Relaxed structures from a DFT study of an adlayer of OH on Si/Ti-terminated Ti5Si3(0001)

They can include metastable forms and reference structures, such as a clean host or a free molecule. Learned potentials proposed many of the starting structures, and made any amorphous part.

A slab (H18O18Si36Ti54, net moment 1.1 μB), relaxed in rev-vdW-DF2 with the first 48 atoms held:
126
Lattice="12.894 0 0 -6.447 11.1665 0 0 0 25" pbc="T T F"
Si 6.447 0.807 6
Si 2.525 1.458 6
Si 10.369 1.458 6
Ti 0 1.858 6
Ti 4.838 2.793 6
Ti 8.056 2.793 6
Si 0 4.529 6
Si 3.922 5.18 6
Si 8.972 5.18 6
Ti 6.447 5.58 6
Ti -1.609 6.515 6
Ti 1.609 6.515 6
Si 6.447 8.251 6
Si -2.525 8.902 6
Si 2.525 8.902 6
Ti 0 9.303 6
Ti -4.838 10.237 6
Ti 4.838 10.237 6
Ti 4.298 0 7.276
Ti 8.596 0 7.276
Ti -2.149 3.722 7.276
Ti 2.149 3.722 7.276
Ti -4.298 7.444 7.276
Ti 4.298 7.444 7.276
Ti 1.609 0.929 8.552
Ti 11.285 0.929 8.552
Ti 6.447 1.864 8.552
Si 3.922 2.264 8.552
Si 8.972 2.264 8.552
Si 0 2.915 8.552
Ti 4.838 4.651 8.552
Ti 8.056 4.651 8.552
Ti 0 5.586 8.552
Si -2.525 5.987 8.552
Si 2.525 5.987 8.552
Si 6.447 6.637 8.552
Ti -1.609 8.373 8.552
Ti 1.609 8.373 8.552
Ti 6.447 9.308 8.552
Si -3.922 9.709 8.552
Si 3.922 9.709 8.552
Si 0 10.36 8.552
Ti 4.298 0 9.829
Ti 8.596 0 9.829
Ti -2.149 3.722 9.829
Ti 2.149 3.722 9.829
Ti -4.298 7.444 9.829
Ti 4.298 7.444 9.829
Ti 0.005 1.801 10.987
Ti 4.921 2.828 10.972
Si 3.928 5.189 11.03
Ti 1.557 6.513 11
Si 2.551 8.879 11.049
Si 6.459 0.796 11.076
Si 10.345 1.454 11.133
Si 8.999 5.181 11.135
Ti 6.471 5.544 11.081
Ti -1.571 6.513 11.144
Si -2.527 8.906 11.122
Ti 0.015 9.274 11.12
Ti 4.857 10.226 11.078
Si 2.573 1.533 11.243
Ti 8.009 2.815 11.153
Si 0.004 4.462 11.169
Si 6.428 8.22 11.162
Ti -4.857 10.283 11.169
Ti 4.404 0.004 12.387
Ti -4.309 7.467 12.421
Ti 2.028 11.099 12.441
Ti 10.728 3.721 12.501
Ti 2.243 4.042 12.547
Ti 4.11 7.238 12.528
Si 0.094 2.912 13.338
Ti 5.023 4.405 13.333
Ti 1.596 8.213 13.324
Si 3.794 9.662 13.418
Si 6.418 6.747 13.518
Ti 11.382 0.923 13.618
Si 9.082 2.116 13.55
Si 3.794 2.224 13.566
Si -2.67 5.999 13.625
Ti -1.464 8.236 13.641
Si -3.683 9.647 13.57
Ti 1.662 0.839 13.706
Ti -0.093 5.433 13.662
Ti 6.377 9.287 13.734
Si -0.032 10.337 13.692
Ti 8.064 4.695 13.788
Ti 6.398 1.758 13.88
O 3.052 7.117 14.47
O 0.282 7.272 14.521
O 0.045 -0.001 14.589
O 6.461 3.668 14.572
Si 2.777 5.366 14.703
O 4.41 9.285 15.03
O 2.813 1.949 15.088
O 8.348 1.93 15.128
O 6.926 6.178 15.133
O -2.33 6.938 15.108
H 3.583 7.675 15.11
O -3.919 10.497 15.082
O -0.758 9.646 15.198
O 4.374 5.051 15.396
O 10.803 0.767 15.461
H 6.364 3.612 15.545
H 0.45 7.096 15.472
O 7.074 8.92 15.548
H 12.788 0.002 15.56
O 5.67 1.4 15.611
H 8.467 2.807 15.616
O 8.895 4.41 15.575
O -0.533 5.053 15.581
H 6.137 5.813 15.596
H -1.698 6.38 15.645
H -4.634 9.919 15.553
H 4.376 10.127 15.57
H 9.898 1.066 15.701
H 3.23 1.276 15.67
H 7.322 7.992 15.732
H 5.364 0.495 15.81
H -1.061 4.253 15.755
H -0.138 9.284 15.861
H 4.25 4.343 16.061
H 1.049 5.054 16.144
H 8.555 5.052 16.223
O 1.993 5.375 16.171

A slab (H21O21Si36Ti54, net moment 1 μB), relaxed in rev-vdW-DF2 with the first 48 atoms held:
132
Lattice="12.894 0 0 -6.447 11.1665 0 0 0 25" pbc="T T F"
Si 6.447 0.807 6
Si 2.525 1.458 6
Si 10.369 1.458 6
Ti 0 1.858 6
Ti 4.838 2.793 6
Ti 8.056 2.793 6
Si 0 4.529 6
Si 3.922 5.18 6
Si 8.972 5.18 6
Ti 6.447 5.58 6
Ti -1.609 6.515 6
Ti 1.609 6.515 6
Si 6.447 8.251 6
Si -2.525 8.902 6
Si 2.525 8.902 6
Ti 0 9.303 6
Ti -4.838 10.237 6
Ti 4.838 10.237 6
Ti 4.298 0 7.276
Ti 8.596 0 7.276
Ti -2.149 3.722 7.276
Ti 2.149 3.722 7.276
Ti -4.298 7.444 7.276
Ti 4.298 7.444 7.276
Ti 1.609 0.929 8.552
Ti 11.285 0.929 8.552
Ti 6.447 1.864 8.552
Si 3.922 2.264 8.552
Si 8.972 2.264 8.552
Si 0 2.915 8.552
Ti 4.838 4.651 8.552
Ti 8.056 4.651 8.552
Ti 0 5.586 8.552
Si -2.525 5.987 8.552
Si 2.525 5.987 8.552
Si 6.447 6.637 8.552
Ti -1.609 8.373 8.552
Ti 1.609 8.373 8.552
Ti 6.447 9.308 8.552
Si -3.922 9.709 8.552
Si 3.922 9.709 8.552
Si 0 10.36 8.552
Ti 4.298 0 9.829
Ti 8.596 0 9.829
Ti -2.149 3.722 9.829
Ti 2.149 3.722 9.829
Ti -4.298 7.444 9.829
Ti 4.298 7.444 9.829
Ti 4.925 2.801 10.963
Si 3.934 5.17 11.025
Ti 6.478 5.543 10.978
Ti 1.575 6.528 11.005
Ti 4.864 10.241 11.021
Si 10.367 1.463 11.084
Ti 0.018 1.833 11.059
Si 0.01 4.51 11.102
Ti -1.565 6.534 11.075
Si -2.542 8.889 11.07
Si 2.552 8.896 11.124
Ti 0.006 9.249 11.102
Ti -4.88 10.284 11.083
Si 6.454 0.763 11.16
Si 2.559 1.52 11.217
Ti 8.036 2.805 11.198
Si 9.015 5.211 11.159
Si 6.416 8.22 11.213
Ti -2.264 11.029 12.393
Ti 8.635 0.035 12.48
Ti 10.755 3.691 12.48
Ti 2.215 4.005 12.487
Ti -4.321 7.658 12.497
Ti 4.037 7.197 12.554
Ti 5.099 4.39 13.292
Si 3.893 2.185 13.437
Si 6.344 6.639 13.383
Si 3.893 9.585 13.436
Ti 11.432 0.836 13.456
Si 0.105 2.99 13.535
Ti -0.04 5.504 13.543
Si -2.643 6.026 13.46
Si -0.041 10.46 13.519
Ti 8.109 4.671 13.64
Ti -1.312 8.278 13.558
Ti 1.684 8.346 13.555
Ti 6.458 1.817 13.741
Si 9.192 2.164 13.77
Ti 1.712 1.02 13.854
Si -3.422 9.947 14.156
O -6.285 10.935 14.284
O -4.444 8.502 14.44
Ti 6.361 8.909 14.397
O 6.564 3.694 14.534
O 3.119 6.892 14.488
O 0.267 7.241 14.47
Si 2.749 5.179 14.726
O 3.126 2.117 15.047
O -2.361 6.977 15.027
O -0.588 9.696 15.048
O 0.407 2.245 15.117
H -4.022 7.893 15.104
O 4.513 9.437 15.122
O 6.306 6.982 15.159
O 4.333 4.764 15.306
H 3.403 7.398 15.286
H 6.554 10.975 15.285
H 0.393 7.247 15.446
O 11.136 0.826 15.482
O 5.918 1.363 15.49
H -0.402 1.792 15.517
O 8.844 2.286 15.466
H 6.492 3.785 15.508
O -0.577 5.145 15.495
H -1.698 6.403 15.532
O 1.746 8.91 15.522
H 0.294 9.388 15.496
H 3.502 1.432 15.645
O 8.327 5.151 15.553
H 4.557 10.361 15.554
O -3.879 10.752 15.581
H -0.996 4.289 15.688
H 7.018 6.497 15.654
H 5.715 0.444 15.756
H 10.334 1.287 15.822
H 8.791 3.208 15.807
H 4.229 3.937 15.823
H 9.11 5.659 15.83
H 2.308 9.647 15.806
H 1.005 5.04 16.138
H -4.611 10.278 16.124
O 1.986 5.189 16.19
O 6.917 9.502 16.289
H 6.395 9.229 17.059

A slab (H21O21Si36Ti54, net moment 1 μB), relaxed in rev-vdW-DF2 with the first 48 atoms held:
132
Lattice="12.894 0 0 -6.447 11.1665 0 0 0 25" pbc="T T F"
Si 6.447 0.807 6
Si 2.525 1.458 6
Si 10.369 1.458 6
Ti 0 1.858 6
Ti 4.838 2.793 6
Ti 8.056 2.793 6
Si 0 4.529 6
Si 3.922 5.18 6
Si 8.972 5.18 6
Ti 6.447 5.58 6
Ti -1.609 6.515 6
Ti 1.609 6.515 6
Si 6.447 8.251 6
Si -2.525 8.902 6
Si 2.525 8.902 6
Ti 0 9.303 6
Ti -4.838 10.237 6
Ti 4.838 10.237 6
Ti 4.298 0 7.276
Ti 8.596 0 7.276
Ti -2.149 3.722 7.276
Ti 2.149 3.722 7.276
Ti -4.298 7.444 7.276
Ti 4.298 7.444 7.276
Ti 1.609 0.929 8.552
Ti 11.285 0.929 8.552
Ti 6.447 1.864 8.552
Si 3.922 2.264 8.552
Si 8.972 2.264 8.552
Si 0 2.915 8.552
Ti 4.838 4.651 8.552
Ti 8.056 4.651 8.552
Ti 0 5.586 8.552
Si -2.525 5.987 8.552
Si 2.525 5.987 8.552
Si 6.447 6.637 8.552
Ti -1.609 8.373 8.552
Ti 1.609 8.373 8.552
Ti 6.447 9.308 8.552
Si -3.922 9.709 8.552
Si 3.922 9.709 8.552
Si 0 10.36 8.552
Ti 4.298 0 9.829
Ti 8.596 0 9.829
Ti -2.149 3.722 9.829
Ti 2.149 3.722 9.829
Ti -4.298 7.444 9.829
Ti 4.298 7.444 9.829
Ti 4.915 2.793 10.97
Si 3.94 5.17 11.006
Ti 6.483 5.558 10.995
Ti 1.571 6.526 11.003
Ti 4.867 10.249 11.03
Si 10.361 1.471 11.104
Ti 0.014 1.84 11.07
Si 0.005 4.508 11.095
Ti -1.564 6.533 11.072
Si -2.537 8.888 11.067
Si 2.556 8.886 11.116
Ti 0.013 9.256 11.11
Ti -4.877 10.277 11.106
Si 6.448 0.763 11.168
Si 2.55 1.512 11.218
Ti 8.014 2.808 11.18
Si 9.02 5.209 11.157
Si 6.415 8.224 11.214
Ti -2.263 11.026 12.392
Ti -2.111 3.708 12.503
Ti 2.208 4.021 12.456
Ti -4.318 7.661 12.499
Ti 2.178 11.143 12.454
Ti 4.021 7.173 12.551
Ti 5.104 4.414 13.271
Si 3.869 2.216 13.377
Si 6.333 6.683 13.401
Si 3.923 9.559 13.432
Ti 11.378 0.862 13.516
Ti -0.046 5.492 13.543
Si -2.642 6.028 13.459
Ti -1.303 8.275 13.549
Si -0.051 10.473 13.531
Si 9.142 2.165 13.616
Si 0.135 2.973 13.569
Ti 8.108 4.673 13.626
Ti 1.691 8.356 13.564
Ti 6.487 1.828 13.818
Ti 1.738 0.973 13.884
Si -3.419 9.92 14.161
Ti 6.435 8.975 14.44
O -6.355 11.032 14.413
O 6.526 3.741 14.535
O 3.092 6.893 14.506
O 0.271 7.237 14.464
O -4.391 8.45 14.469
Si 2.756 5.171 14.682
O 3.205 2.101 15.019
O -2.349 6.973 15.025
H -3.906 7.826 15.084
O 4.532 9.338 15.11
O -0.595 9.688 15.051
O 8.432 2.048 15.224
O 0.569 2.285 15.178
O 6.344 7.003 15.176
O 4.33 4.781 15.299
H 3.458 7.381 15.282
H -0.045 0.085 15.371
O 10.884 0.723 15.411
H 0.372 7.269 15.441
O 5.679 1.383 15.536
H 3.893 1.574 15.525
H 6.442 3.938 15.492
O -0.578 5.158 15.526
H -1.691 6.392 15.534
O 1.727 8.92 15.538
H 0.292 9.387 15.5
O 8.321 5.088 15.551
H 7.073 6.503 15.631
H 4.511 10.244 15.572
O -3.917 10.744 15.554
H 10.033 1.086 15.731
H 1.206 2.862 15.658
H 8.411 2.892 15.728
H -1.01 4.305 15.708
H 5.654 0.435 15.779
H 4.228 3.954 15.815
H 2.288 9.655 15.83
H 9.131 5.52 15.872
O 1.969 5.008 16.138
H 0.97 5.059 16.084
H -4.659 10.257 16.09
O 6.909 9.502 16.332
H 6.737 8.869 17.048

A slab (H21O21Si36Ti54, net moment 1 μB), relaxed in rev-vdW-DF2 with the first 48 atoms held:
132
Lattice="12.894 0 0 -6.447 11.1665 0 0 0 25" pbc="T T F"
Si 6.447 0.807 6
Si 2.525 1.458 6
Si 10.369 1.458 6
Ti 0 1.858 6
Ti 4.838 2.793 6
Ti 8.056 2.793 6
Si 0 4.529 6
Si 3.922 5.18 6
Si 8.972 5.18 6
Ti 6.447 5.58 6
Ti -1.609 6.515 6
Ti 1.609 6.515 6
Si 6.447 8.251 6
Si -2.525 8.902 6
Si 2.525 8.902 6
Ti 0 9.303 6
Ti -4.838 10.237 6
Ti 4.838 10.237 6
Ti 4.298 0 7.276
Ti 8.596 0 7.276
Ti -2.149 3.722 7.276
Ti 2.149 3.722 7.276
Ti -4.298 7.444 7.276
Ti 4.298 7.444 7.276
Ti 1.609 0.929 8.552
Ti 11.285 0.929 8.552
Ti 6.447 1.864 8.552
Si 3.922 2.264 8.552
Si 8.972 2.264 8.552
Si 0 2.915 8.552
Ti 4.838 4.651 8.552
Ti 8.056 4.651 8.552
Ti 0 5.586 8.552
Si -2.525 5.987 8.552
Si 2.525 5.987 8.552
Si 6.447 6.637 8.552
Ti -1.609 8.373 8.552
Ti 1.609 8.373 8.552
Ti 6.447 9.308 8.552
Si -3.922 9.709 8.552
Si 3.922 9.709 8.552
Si 0 10.36 8.552
Ti 4.298 0 9.829
Ti 8.596 0 9.829
Ti -2.149 3.722 9.829
Ti 2.149 3.722 9.829
Ti -4.298 7.444 9.829
Ti 4.298 7.444 9.829
Ti 4.93 2.804 10.962
Si 3.927 5.169 11.024
Ti 6.473 5.541 10.979
Ti 1.574 6.53 11.011
Ti 4.87 10.24 11.017
Si 10.373 1.459 11.081
Ti 0.022 1.83 11.062
Si 0.011 4.513 11.097
Ti -1.565 6.535 11.069
Si -2.541 8.889 11.071
Si 2.556 8.897 11.119
Ti 0.009 9.249 11.101
Ti -4.879 10.283 11.089
Si 6.457 0.763 11.159
Si 2.561 1.521 11.218
Ti 8.041 2.805 11.2
Si 9.011 5.213 11.158
Si 6.416 8.217 11.213
Ti -2.259 11.029 12.394
Ti 8.639 0.035 12.479
Ti 10.75 3.684 12.471
Ti 2.202 4.013 12.507
Ti -4.324 7.658 12.499
Ti 4.045 7.197 12.551
Ti 5.106 4.392 13.274
Si 3.891 2.189 13.423
Si -2.648 6.025 13.446
Si 6.343 6.637 13.395
Si 3.908 9.587 13.43
Ti 11.439 0.839 13.459
Ti 1.697 8.365 13.546
Si -0.037 10.46 13.517
Si 0.096 2.984 13.564
Ti 8.107 4.668 13.644
Ti -0.056 5.499 13.566
Ti -1.304 8.269 13.553
Ti 6.461 1.817 13.74
Si 9.193 2.162 13.773
Ti 1.72 1.02 13.864
Si -3.415 9.941 14.158
O -6.282 10.935 14.287
O 0.293 7.257 14.45
Ti 6.384 8.908 14.4
O 6.555 3.698 14.534
O 3.143 6.905 14.498
O -4.421 8.487 14.451
Si 2.746 5.206 14.708
O -2.33 6.945 15.02
O -0.574 9.692 15.047
O 3.164 2.116 15.068
O 0.44 2.238 15.125
H -3.992 7.875 15.108
O 4.529 9.428 15.116
O 6.309 6.976 15.178
O 4.29 4.7 15.341
H 3.419 7.446 15.277
H 6.54 10.998 15.284
O -0.643 5.035 15.387
H 0.407 7.247 15.426
O 11.143 0.823 15.477
O 5.926 1.358 15.493
H -0.376 1.831 15.548
O 8.842 2.285 15.463
H 6.473 3.788 15.507
O 8.335 5.15 15.55
H -1.67 6.335 15.501
O 1.769 8.914 15.533
H 0.307 9.384 15.493
H 3.554 1.413 15.636
H 4.567 10.349 15.553
O -3.876 10.753 15.579
H 4.139 3.775 15.651
H 7.038 6.495 15.655
H 5.734 0.435 15.751
H 10.347 1.294 15.819
H 8.832 3.207 15.808
H 9.145 5.615 15.827
H 2.306 9.677 15.796
H 0.106 4.929 16.015
H -4.608 10.279 16.122
O 1.916 5.271 16.19
O 6.928 9.501 16.293
H 2.485 5.331 16.977
H 6.419 9.198 17.061

A slab (H21O21Si36Ti54, net moment 1.1 μB), relaxed in rev-vdW-DF2 with the first 48 atoms held:
132
Lattice="12.894 0 0 -6.447 11.1665 0 0 0 25" pbc="T T F"
Si 6.447 0.807 6
Si 2.525 1.458 6
Si 10.369 1.458 6
Ti 0 1.858 6
Ti 4.838 2.793 6
Ti 8.056 2.793 6
Si 0 4.529 6
Si 3.922 5.18 6
Si 8.972 5.18 6
Ti 6.447 5.58 6
Ti -1.609 6.515 6
Ti 1.609 6.515 6
Si 6.447 8.251 6
Si -2.525 8.902 6
Si 2.525 8.902 6
Ti 0 9.303 6
Ti -4.838 10.237 6
Ti 4.838 10.237 6
Ti 4.298 0 7.276
Ti 8.596 0 7.276
Ti -2.149 3.722 7.276
Ti 2.149 3.722 7.276
Ti -4.298 7.444 7.276
Ti 4.298 7.444 7.276
Ti 1.609 0.929 8.552
Ti 11.285 0.929 8.552
Ti 6.447 1.864 8.552
Si 3.922 2.264 8.552
Si 8.972 2.264 8.552
Si 0 2.915 8.552
Ti 4.838 4.651 8.552
Ti 8.056 4.651 8.552
Ti 0 5.586 8.552
Si -2.525 5.987 8.552
Si 2.525 5.987 8.552
Si 6.447 6.637 8.552
Ti -1.609 8.373 8.552
Ti 1.609 8.373 8.552
Ti 6.447 9.308 8.552
Si -3.922 9.709 8.552
Si 3.922 9.709 8.552
Si 0 10.36 8.552
Ti 4.298 0 9.829
Ti 8.596 0 9.829
Ti -2.149 3.722 9.829
Ti 2.149 3.722 9.829
Ti -4.298 7.444 9.829
Ti 4.298 7.444 9.829
Ti 0.006 1.789 11
Ti 4.924 2.799 10.957
Si 3.962 5.175 10.973
Ti 6.489 5.554 10.979
Ti 1.561 6.503 11.034
Ti 4.844 10.253 11.027
Si 10.346 1.489 11.121
Si 0.001 4.48 11.117
Ti -1.545 6.517 11.099
Si -2.541 8.882 11.065
Si 2.542 8.884 11.132
Ti 0.003 9.255 11.111
Ti -4.885 10.27 11.075
Si 6.448 0.761 11.172
Si 2.566 1.485 11.176
Ti 8.017 2.812 11.207
Si 9.021 5.201 11.159
Si 6.392 8.22 11.189
Ti 2.298 3.929 12.373
Ti -2.277 11.015 12.403
Ti 8.622 0 12.473
Ti -4.38 7.717 12.501
Ti -2.076 3.77 12.632
Ti 3.997 7.167 12.573
Ti 5.106 4.375 13.251
Si 3.926 2.179 13.444
Si 0.279 2.863 13.364
Si -2.743 6.111 13.41
Si 6.289 6.633 13.415
Ti 11.451 0.819 13.465
Ti 0.083 5.471 13.538
Si 3.873 9.575 13.455
Si -0.05 10.466 13.528
Ti 8.067 4.682 13.635
Ti -1.316 8.283 13.562
Ti 1.654 8.343 13.57
Si 9.196 2.153 13.693
Ti 6.476 1.821 13.793
Ti 1.791 0.949 13.876
Si -3.4 9.899 14.181
O -6.271 10.945 14.326
Ti 6.315 8.924 14.419
Si 2.798 5.158 14.459
O 3.038 6.879 14.53
O 0.195 7.208 14.507
O -4.503 8.51 14.456
O 6.519 3.715 14.556
O -1.284 4.53 14.665
O -2.409 6.988 15.016
O 3.16 2.082 15.085
O 0.427 2.35 15.089
H -4.119 7.876 15.114
O -0.593 9.697 15.059
O 6.253 7.002 15.202
O 4.473 9.479 15.164
H -1.038 3.848 15.319
H 3.396 7.299 15.344
H -6.314 10.953 15.333
O 8.757 2.231 15.382
O 4.144 4.722 15.434
H 0.472 7.272 15.45
O 11.163 0.917 15.477
O 5.891 1.347 15.532
H -0.375 1.857 15.465
H 6.401 3.837 15.522
O 1.424 5.072 15.5
O 8.326 5.114 15.548
H 0.289 9.386 15.513
H -1.783 6.476 15.57
O 1.697 8.856 15.574
H 4.535 10.403 15.574
O -3.855 10.719 15.605
H 3.622 1.425 15.654
H 8.7 3.147 15.741
H 3.989 3.798 15.736
H 1.211 4.128 15.695
H 6.969 6.536 15.704
H 5.715 0.413 15.765
H 10.331 1.353 15.778
H 9.123 5.601 15.817
H 2.309 9.543 15.882
H -4.592 10.261 16.147
O 6.895 9.53 16.322
H 6.354 9.281 17.087
